Relaxed surfaces of MnPd3Ge2 (Pnma)

Miller indices refer to the conventional cell with roughly a = 6.9 Å, b = 3.2 Å, c = 16.5 Å. A slab's termination, or an adsorbate's site, needn't be the most stable one. Unless it was free, the lattice is the bulk crystal's, which may come from another functional.

A (111) slab (32 Ge, 16 Mn and 48 Pd atoms, net moment 64.8 μB), relaxed in r2SCAN:
96
Lattice="7.5939 0 0 1.3319 16.7246 0 0 0 25.3629" pbc="T T F"
Mn 6.873 5.89 7.36
Pd 4.591 12.25 7.618
Pd 6.646 16.717 7.657
Ge 4.196 6.091 7.759
Pd 5.145 3.796 7.927
Pd 2.212 10.333 7.91
Ge 5.529 14.523 7.858
Pd 3.841 16.359 7.854
Ge 0.697 8.349 8.119
Ge 3.762 1.798 8.184
Pd 6.921 10.408 8.245
Mn 2.455 4.262 8.282
Ge 1.415 16.692 8.253
Ge 4.516 9.881 8.455
Mn 2.856 13.958 8.55
Ge 7.532 3.754 8.575
Pd 5.844 7.774 8.808
Ge 8.533 12.159 8.865
Pd 7.803 14.558 9.085
Pd 1.467 1.872 9.203
Pd 2.97 7.873 9.162
Pd 6.189 1.741 9.643
Pd 0.675 6.119 9.587
Mn 6.005 12.529 9.753
Mn 5.688 5.307 10.053
Pd 3.323 11.706 10.166
Pd 5.452 15.882 10.2
Pd 2.526 15.879 10.433
Pd 3.746 3.219 10.535
Ge 3.02 5.685 10.476
Pd 1.019 9.721 10.514
Pd 5.668 9.952 10.779
Ge 4.117 13.938 11.04
Mn 1.053 3.803 11.101
Ge 7.049 7.796 11.09
Ge 7.722 16.135 11.124
Ge 2.607 1.048 11.289
Mn 1.455 13.471 11.275
Ge 3.289 9.437 11.4
Pd 4.628 7.328 11.618
Ge 6.054 3.231 11.704
Ge 7.364 11.547 11.838
Pd 0.175 1.363 12.058
Pd 1.718 7.309 12.1
Pd 6.478 13.95 12.138
Pd 4.827 1.073 12.393
Pd 6.884 5.554 12.463
Mn 4.735 11.814 12.561
Mn 4.19 4.911 12.802
Pd 2.042 11.17 12.899
Pd 4.099 15.652 12.97
Pd 2.448 2.774 13.225
Pd 7.208 9.416 13.263
Pd 8.751 15.362 13.305
Ge 1.562 5.177 13.525
Pd 4.298 9.396 13.745
Ge 2.872 13.494 13.659
Ge 5.637 7.288 13.963
Mn 7.471 3.254 14.088
Ge 6.318 15.677 14.074
Ge 1.203 0.589 14.239
Ge 4.809 2.786 14.323
Ge 1.877 8.928 14.273
Mn 7.873 12.922 14.262
Pd 3.258 6.773 14.584
Pd 7.906 7.004 14.849
Pd 5.18 13.506 14.828
Pd 6.4 0.846 14.93
Ge 5.906 11.04 14.887
Pd 3.474 0.843 15.162
Pd 5.603 5.018 15.197
Mn 3.238 11.418 15.309
Mn 2.921 4.196 15.61
Pd 2.737 14.984 15.72
Pd 8.251 10.605 15.776
Pd 5.956 8.851 16.201
Pd 7.459 14.852 16.16
Pd 1.123 2.167 16.278
Ge 0.393 4.566 16.497
Pd 3.081 8.95 16.555
Mn 6.07 2.766 16.813
Ge 1.394 12.97 16.788
Ge 4.409 6.844 16.908
Ge 7.511 0.032 17.11
Pd 2.004 6.317 17.117
Mn 6.471 12.463 17.081
Ge 8.229 8.375 17.244
Ge 5.164 14.927 17.179
Pd 3.781 12.929 17.436
Pd 5.085 0.366 17.509
Ge 3.397 2.202 17.505
Pd 6.714 6.392 17.453
Ge 4.729 10.633 17.604
Pd 2.28 0.007 17.706
Pd 4.335 4.474 17.745
Mn 2.053 10.835 18.002

A (001) slab (8 Ge, 4 Mn and 12 Pd atoms, net moment 15.8 μB), relaxed in r2SCAN:
24
Lattice="3.1803 0 0 0 6.8959 0 0 0 29.0942" pbc="T T F"
Ge 0.795 1.641 7.138
Pd 0.795 4.102 7.577
Pd 2.385 6.671 7.587
Pd 2.385 2.256 9.148
Ge 2.385 4.815 9.317
Mn 0.795 0.096 9.746
Mn 0.795 3.514 11.108
Ge 2.385 1.354 11.53
Pd 2.385 5.697 11.726
Pd 2.385 3.2 13.321
Pd 0.795 0.708 13.474
Ge 0.795 5.14 13.713
Ge 2.385 1.756 15.381
Pd 2.385 6.188 15.62
Pd 0.795 3.696 15.774
Pd 0.795 1.199 17.368
Ge 0.795 5.541 17.564
Mn 2.385 3.381 17.986
Mn 2.385 6.8 19.348
Ge 0.795 2.081 19.777
Pd 0.795 4.64 19.946
Pd 0.795 0.225 21.507
Pd 2.385 2.794 21.517
Ge 2.385 5.255 21.956

A (110) slab (32 Ge, 16 Mn and 48 Pd atoms, net moment 64.5 μB), relaxed in r2SCAN:
96
Lattice="7.5939 0 0 0 16.4734 0 0 0 26.424" pbc="T T F"
Pd 3.996 15.492 7.504
Mn 1.015 3.338 7.687
Pd 1.174 15.274 7.821
Ge 2.489 0.908 8.002
Ge 5.947 3.038 8.073
Ge 2.849 13.43 8.143
Ge 6.337 15.598 8.105
Pd 1.922 11.152 8.292
Pd 6.892 5.297 8.595
Pd 0.009 1.214 8.812
Mn 4.239 4.8 8.881
Pd 7.162 9.273 8.893
Mn 0.18 13.025 8.882
Pd 4.755 1.06 9.242
Ge 1.698 5.239 9.248
Ge 5.625 7.336 9.237
Pd 4.292 9.456 9.191
Pd 5.138 13.683 9.372
Ge 1.883 8.963 9.523
Ge 5.906 11.273 9.525
Pd 2.446 2.747 9.847
Pd 3.274 6.982 10.151
Pd 2.809 15.348 10.196
Mn 3.367 11.799 10.336
Mn 7.445 3.441 10.431
Pd 7.459 15.246 10.415
Pd 0.331 7.104 10.574
Ge 4.795 3.017 10.842
Pd 0.68 11.108 10.858
Ge 1.254 0.812 11.016
Ge 5.072 15.606 11.114
Pd 5.537 5.44 11.261
Ge 1.498 13.48 11.29
Pd 5.94 9.379 11.543
Pd 6.425 1.204 11.692
Mn 2.848 4.781 11.706
Mn 6.431 13.015 11.699
Pd 3.001 9.489 11.8
Pd 3.498 1.091 12.095
Ge 0.26 5.24 12.354
Ge 4.395 7.452 12.366
Ge 0.615 9.078 12.43
Pd 3.825 13.676 12.405
Ge 4.659 11.27 12.648
Pd 1.09 2.825 12.729
Pd 1.965 7.01 13.029
Pd 1.435 15.45 12.964
Mn 6.033 3.421 13.231
Mn 2.028 11.657 13.193
Pd 6.096 15.247 13.395
Pd 6.626 7.214 13.46
Pd 6.972 11.061 13.695
Ge 3.402 3.033 13.776
Ge 7.446 0.842 13.994
Pd 4.236 5.439 14.019
Ge 0.207 13.476 14.07
Ge 3.666 15.689 14.058
Pd 4.563 9.327 14.329
Pd 5.06 1.252 14.624
Mn 1.63 4.778 14.725
Pd 1.636 9.44 14.732
Mn 5.214 13.017 14.718
Pd 2.121 1.142 14.881
Ge 6.563 5.243 15.134
Pd 2.524 13.676 15.163
Ge 2.989 7.369 15.31
Ge 6.808 9.049 15.408
Pd 7.381 2.872 15.566
Ge 3.266 11.253 15.582
Pd 0.136 15.341 15.85
Pd 0.602 7.009 16.009
Mn 0.616 11.678 15.993
Mn 4.694 3.563 16.088
Pd 5.252 7.111 16.228
Pd 4.787 15.219 16.273
Pd 5.615 10.984 16.577
Ge 6.178 0.726 16.901
Ge 2.155 3.037 16.899
Pd 2.923 5.446 17.052
Pd 3.769 1.22 17.233
Pd 3.306 9.297 17.182
Ge 6.363 13.476 17.176
Ge 2.436 15.572 17.187
Pd 0.9 1.036 17.531
Mn 0.287 4.788 17.542
Mn 3.822 13.036 17.543
Pd 0.458 9.451 17.612
Pd 1.169 13.534 17.829
Pd 6.139 2.916 18.132
Ge 5.212 5.193 18.281
Ge 1.724 7.362 18.319
Ge 5.573 9.145 18.422
Ge 2.114 11.275 18.351
Pd 6.887 7.037 18.603
Mn 7.046 11.575 18.737
Pd 4.065 7.255 18.92

A (012) slab (32 Ge, 16 Mn and 48 Pd atoms, net moment 65.8 μB), relaxed in r2SCAN:
96
Lattice="6.8959 0 0 0 17.6587 0 0 0 26.9232" pbc="T T F"
Ge 5.112 9.869 7.37
Pd 0.625 9.692 7.471
Ge 1.331 7.36 8.014
Mn 6.735 15.856 7.978
Pd 3.813 11.843 8.073
Pd 5.742 7.631 8.261
Ge 5.436 13.663 8.479
Pd 3.154 9.032 8.603
Pd 1.084 13.501 8.668
Ge 5.225 0.658 8.781
Mn 0.127 5.166 8.8
Pd 2.833 0.372 8.95
Mn 3.544 6.429 9.204
Ge 1.764 11.102 9.165
Ge 2.157 15.689 9.188
Pd 6.187 11.324 9.412
Pd 6.632 2.568 9.503
Pd 4.639 15.881 9.55
Ge 4.788 4.245 9.808
Pd 2.257 4.08 10.126
Pd 0.276 17.379 10.063
Mn 3.367 13.501 10.188
Pd 0.732 8.796 10.286
Ge 5.138 8.954 10.256
Ge 1.709 1.707 10.708
Mn 6.807 14.73 10.73
Ge 1.373 6.343 10.843
Pd 4.199 1.958 10.928
Pd 3.653 10.858 10.93
Pd 5.71 6.5 10.953
Pd 1.182 12.306 11.48
Ge 5.518 12.502 11.548
Pd 3.218 7.955 11.557
Pd 2.734 16.891 11.617
Mn 6.891 4.079 11.707
Ge 5.199 17.225 11.669
Mn 3.613 5.272 12.165
Ge 1.77 9.927 12.319
Ge 2.081 14.543 12.315
Pd 6.679 1.455 12.435
Pd 6.168 10.165 12.44
Pd 4.643 14.724 12.436
Pd 2.265 2.914 12.987
Pd 0.237 16.216 12.992
Ge 4.824 3.081 13.146
Pd 0.711 7.547 13.067
Ge 5.148 7.768 13.189
Mn 3.37 12.347 13.228
Ge 1.7 0.488 13.734
Mn 6.818 13.569 13.695
Ge 1.377 5.176 13.777
Pd 4.158 0.709 13.857
Pd 5.713 5.342 13.936
Pd 3.684 9.699 13.931
Pd 3.231 6.802 14.488
Pd 1.195 11.191 14.488
Pd 2.72 15.75 14.483
Ge 5.529 11.372 14.608
Ge 5.218 15.988 14.604
Mn 0.165 2.984 14.758
Mn 3.443 4.177 15.216
Ge 1.752 8.691 15.254
Pd 6.182 9.024 15.307
Pd 6.666 0.301 15.366
Ge 2.07 13.414 15.375
Pd 4.63 13.609 15.443
Pd 2.262 1.757 15.97
Pd 0.751 6.299 15.996
Pd 0.205 15.057 15.993
Ge 4.821 1.914 16.08
Ge 5.157 6.55 16.215
Mn 3.359 11.185 16.193
Pd 4.18 17.12 16.637
Mn 6.815 12.414 16.735
Ge 1.69 16.962 16.667
Pd 5.705 4.176 16.797
Pd 3.724 8.536 16.86
Ge 1.34 4.012 17.115
Pd 3.184 5.689 17.42
Pd 1.191 10.034 17.373
Pd 2.739 14.592 17.511
Mn 0.096 1.828 17.719
Ge 5.604 10.226 17.735
Ge 5.212 14.813 17.758
Pd 6.281 7.885 17.973
Mn 3.575 3.091 18.124
Ge 1.777 7.599 18.142
Pd 4.532 12.414 18.255
Pd 6.602 16.883 18.32
Ge 1.988 12.252 18.444
Pd 2.294 0.626 18.663
Pd 0.365 14.072 18.85
Ge 4.779 0.896 18.91
Mn 3.287 10.059 18.946
Pd 4.073 16.224 19.452
Ge 1.664 16.046 19.553

A (011) slab (32 Ge, 16 Mn and 48 Pd atoms, net moment 64.8 μB), relaxed in r2SCAN:
96
Lattice="6.8959 0 0 0 16.7775 0 0 0 26.5195" pbc="T T F"
Mn 3.612 5.795 7.358
Mn 6.731 14.183 7.358
Ge 5.122 8.281 7.7
Ge 5.222 16.669 7.7
Pd 0.628 8.079 7.919
Pd 2.82 16.467 7.919
Pd 6.572 1.903 8.139
Pd 3.772 10.291 8.139
Ge 4.915 3.73 8.22
Ge 5.428 12.119 8.22
Pd 2.375 3.596 8.455
Pd 1.073 11.985 8.455
Ge 1.298 5.826 8.596
Ge 2.15 14.215 8.596
Pd 5.715 6.085 8.919
Pd 4.628 14.474 8.919
Pd 3.169 7.633 9.157
Pd 0.279 16.022 9.157
Ge 1.705 1.346 9.396
Ge 1.743 9.734 9.396
Pd 4.18 1.576 9.567
Pd 6.163 9.965 9.567
Mn 0.078 3.858 9.973
Mn 3.37 12.247 9.973
Mn 3.543 5.156 10.286
Mn 6.8 13.545 10.286
Pd 0.716 7.436 10.771
Ge 5.143 7.757 10.778
Pd 2.732 15.824 10.771
Ge 5.201 16.146 10.778
Pd 6.686 1.372 11.136
Pd 3.658 9.761 11.136
Pd 2.269 2.911 11.443
Pd 1.179 11.299 11.443
Ge 4.83 3.114 11.482
Ge 5.514 11.503 11.482
Ge 1.37 5.265 11.904
Ge 2.078 13.654 11.904
Pd 5.708 5.466 11.982
Pd 4.636 13.855 11.982
Pd 3.214 7.023 12.265
Pd 0.234 15.412 12.265
Ge 1.698 0.661 12.609
Ge 1.75 9.05 12.609
Pd 4.164 0.921 12.689
Pd 6.18 9.309 12.689
Mn 0.085 3.241 13.128
Mn 3.363 11.63 13.128
Mn 3.533 4.545 13.392
Mn 6.811 12.933 13.392
Pd 0.716 6.865 13.831
Pd 2.732 15.254 13.831
Ge 5.146 7.125 13.911
Ge 5.198 15.514 13.911
Pd 6.662 0.763 14.255
Pd 3.682 9.151 14.255
Pd 2.26 2.32 14.538
Pd 1.188 10.708 14.538
Ge 4.818 2.521 14.615
Ge 5.526 10.91 14.615
Ge 1.382 4.672 15.037
Ge 2.066 13.061 15.037
Pd 5.717 4.875 15.077
Pd 4.627 13.264 15.077
Pd 3.238 6.414 15.383
Pd 0.21 14.802 15.383
Ge 1.695 0.029 15.742
Pd 4.164 0.35 15.749
Ge 1.753 8.418 15.742
Pd 6.179 8.739 15.749
Mn 0.095 2.63 16.234
Mn 3.352 11.019 16.234
Mn 3.526 3.928 16.546
Mn 6.817 12.316 16.546
Pd 0.732 6.21 16.953
Pd 2.716 14.598 16.953
Ge 5.153 6.44 17.123
Ge 5.191 14.829 17.123
Pd 6.617 0.153 17.362
Pd 3.727 8.542 17.362
Pd 2.267 1.7 17.601
Pd 1.181 10.089 17.601
Ge 4.746 1.96 17.924
Ge 5.598 10.349 17.924
Pd 5.823 4.19 18.065
Pd 4.52 12.579 18.065
Ge 1.467 4.056 18.299
Ge 1.981 12.445 18.299
Pd 3.124 5.883 18.38
Pd 0.324 14.272 18.38
Pd 6.267 8.096 18.6
Pd 4.076 16.485 18.6
Ge 1.774 7.894 18.82
Ge 1.674 16.283 18.82
Mn 0.164 1.991 19.161
Mn 3.284 10.38 19.161
